Relaxed structures from a DFT study of CH3C(O)NC adsorbed on Ru(0001)

They can include metastable forms and reference structures, such as a clean host or a free molecule. Learned potentials proposed many of the starting structures, and made any amorphous part.

A slab (C3H3NORu64), relaxed in rev-vdW-DF2 with the first 32 atoms held:
72
Lattice="10.8425 0 0 -5.4212 9.3898 0 0 0 25" pbc="T T F"
Ru 0 1.565 6
Ru 2.711 1.565 6
Ru 5.421 1.565 6
Ru 8.132 1.565 6
Ru -1.355 3.912 6
Ru 1.355 3.912 6
Ru 4.066 3.912 6
Ru 6.777 3.912 6
Ru -2.711 6.26 6
Ru 0 6.26 6
Ru 2.711 6.26 6
Ru 5.421 6.26 6
Ru -4.066 8.607 6
Ru -1.355 8.607 6
Ru 1.355 8.607 6
Ru 4.066 8.607 6
Ru 1.355 0.783 8.138
Ru 4.066 0.783 8.138
Ru 6.777 0.783 8.138
Ru 9.487 0.783 8.138
Ru 0 3.13 8.138
Ru 2.711 3.13 8.138
Ru 5.421 3.13 8.138
Ru 8.132 3.13 8.138
Ru -1.355 5.477 8.138
Ru 1.355 5.477 8.138
Ru 4.066 5.477 8.138
Ru 6.777 5.477 8.138
Ru -2.711 7.825 8.138
Ru 0 7.825 8.138
Ru 2.711 7.825 8.138
Ru 5.421 7.825 8.138
Ru 0.013 1.558 10.277
Ru 2.728 1.564 10.274
Ru 5.433 1.564 10.264
Ru 8.133 1.564 10.274
Ru -1.342 3.912 10.267
Ru 1.357 3.912 10.27
Ru 4.078 3.902 10.266
Ru 6.78 3.903 10.274
Ru -2.705 6.261 10.277
Ru 0.007 6.251 10.268
Ru 2.719 6.255 10.267
Ru 5.426 6.256 10.266
Ru -4.059 8.604 10.262
Ru -1.342 8.611 10.274
Ru 1.356 8.607 10.268
Ru 4.072 8.603 10.267
Ru 1.337 0.798 12.326
Ru 9.471 0.781 12.332
Ru 0.006 3.121 12.328
Ru 2.671 3.167 12.325
Ru 8.169 3.15 12.33
Ru -1.355 5.48 12.327
Ru 1.369 5.483 12.329
Ru 4.074 5.46 12.334
Ru 6.771 5.464 12.333
Ru -2.706 7.792 12.325
Ru 0.011 7.765 12.327
Ru 2.702 7.838 12.333
Ru 5.418 7.821 12.326
Ru 3.993 0.737 12.441
Ru 6.853 0.744 12.395
Ru 5.429 3.216 12.401
C 5.495 1.599 13.621
O 3.401 0.424 14.41
N 5.329 1.523 14.946
C 4.222 0.904 15.312
C 3.848 0.716 16.744
H 2.874 1.19 16.938
H -1.685 9.034 16.961
H 4.609 1.151 17.399

A slab (C3H3NORu64), relaxed in rev-vdW-DF2 with the first 32 atoms held:
72
Lattice="10.8425 0 0 -5.4212 9.3898 0 0 0 25" pbc="T T F"
Ru 0 1.565 6
Ru 2.711 1.565 6
Ru 5.421 1.565 6
Ru 8.132 1.565 6
Ru -1.355 3.912 6
Ru 1.355 3.912 6
Ru 4.066 3.912 6
Ru 6.777 3.912 6
Ru -2.711 6.26 6
Ru 0 6.26 6
Ru 2.711 6.26 6
Ru 5.421 6.26 6
Ru -4.066 8.607 6
Ru -1.355 8.607 6
Ru 1.355 8.607 6
Ru 4.066 8.607 6
Ru 1.355 0.783 8.138
Ru 4.066 0.783 8.138
Ru 6.777 0.783 8.138
Ru 9.487 0.783 8.138
Ru 0 3.13 8.138
Ru 2.711 3.13 8.138
Ru 5.421 3.13 8.138
Ru 8.132 3.13 8.138
Ru -1.355 5.477 8.138
Ru 1.355 5.477 8.138
Ru 4.066 5.477 8.138
Ru 6.777 5.477 8.138
Ru -2.711 7.825 8.138
Ru 0 7.825 8.138
Ru 2.711 7.825 8.138
Ru 5.421 7.825 8.138
Ru 0.005 1.557 10.266
Ru 2.716 1.557 10.27
Ru 5.429 1.557 10.265
Ru 8.136 1.56 10.277
Ru -1.36 3.901 10.278
Ru 1.361 3.908 10.267
Ru 4.073 3.909 10.27
Ru 6.794 3.901 10.279
Ru -2.704 6.262 10.251
Ru 0.005 6.27 10.264
Ru 2.719 6.256 10.257
Ru 5.428 6.268 10.268
Ru -4.048 8.595 10.276
Ru -1.361 8.597 10.274
Ru 1.37 8.612 10.276
Ru 4.066 8.61 10.276
Ru 1.37 0.759 12.336
Ru 4.057 0.761 12.336
Ru 6.768 0.773 12.331
Ru 9.503 0.777 12.328
Ru 0.023 3.136 12.325
Ru 2.711 3.122 12.327
Ru 5.401 3.127 12.322
Ru 1.35 5.482 12.325
Ru 4.069 5.481 12.328
Ru 0.036 7.849 12.33
Ru 2.712 7.811 12.33
Ru 5.394 7.845 12.333
Ru 8.135 3.14 12.418
Ru 6.679 5.449 12.357
Ru -1.258 5.45 12.357
Ru -2.713 7.85 12.449
C -2.693 6.146 13.616
O 8.125 3.389 14.475
N -2.801 5.704 14.854
C 8.064 4.422 15.243
C 8.006 4.136 16.713
H 7.125 3.514 16.932
H -1.95 3.555 17.008
H -2.884 5.065 17.29

A slab (C3H3NORu64), relaxed in rev-vdW-DF2 with the first 32 atoms held:
72
Lattice="10.8425 0 0 -5.4212 9.3898 0 0 0 25" pbc="T T F"
Ru 0 1.565 6
Ru 2.711 1.565 6
Ru 5.421 1.565 6
Ru 8.132 1.565 6
Ru -1.355 3.912 6
Ru 1.355 3.912 6
Ru 4.066 3.912 6
Ru 6.777 3.912 6
Ru -2.711 6.26 6
Ru 0 6.26 6
Ru 2.711 6.26 6
Ru 5.421 6.26 6
Ru -4.066 8.607 6
Ru -1.355 8.607 6
Ru 1.355 8.607 6
Ru 4.066 8.607 6
Ru 1.355 0.783 8.138
Ru 4.066 0.783 8.138
Ru 6.777 0.783 8.138
Ru 9.487 0.783 8.138
Ru 0 3.13 8.138
Ru 2.711 3.13 8.138
Ru 5.421 3.13 8.138
Ru 8.132 3.13 8.138
Ru -1.355 5.477 8.138
Ru 1.355 5.477 8.138
Ru 4.066 5.477 8.138
Ru 6.777 5.477 8.138
Ru -2.711 7.825 8.138
Ru 0 7.825 8.138
Ru 2.711 7.825 8.138
Ru 5.421 7.825 8.138
Ru -2.697 6.257 10.246
Ru 0.004 1.559 10.265
Ru 2.714 1.56 10.268
Ru 5.426 1.563 10.262
Ru 8.142 1.557 10.276
Ru -1.353 3.921 10.274
Ru 1.357 3.908 10.268
Ru 4.071 3.91 10.27
Ru 6.782 3.899 10.278
Ru -0.008 6.258 10.275
Ru 2.721 6.257 10.265
Ru 5.426 6.261 10.282
Ru -4.06 8.604 10.273
Ru -1.345 8.598 10.262
Ru 1.374 8.606 10.274
Ru 4.067 8.604 10.275
Ru 1.378 0.792 12.328
Ru 4.068 0.775 12.331
Ru 6.777 0.786 12.327
Ru 9.492 0.797 12.327
Ru -0.013 3.148 12.335
Ru 2.705 3.128 12.328
Ru 5.412 3.104 12.329
Ru 8.137 3.083 12.332
Ru 1.335 5.478 12.333
Ru 4.04 5.455 12.324
Ru 0.044 7.845 12.328
Ru 2.699 7.813 12.327
Ru -1.314 5.444 12.428
Ru 6.707 5.406 12.356
Ru 5.422 7.822 12.394
Ru -2.692 7.925 12.374
C -2.739 6.331 13.583
O 5.614 7.593 14.474
N 7.333 6 14.62
C 6.311 6.753 15.123
C 5.968 6.511 16.559
H 5.613 5.474 16.668
H 5.188 7.204 16.891
H 6.867 6.608 17.184
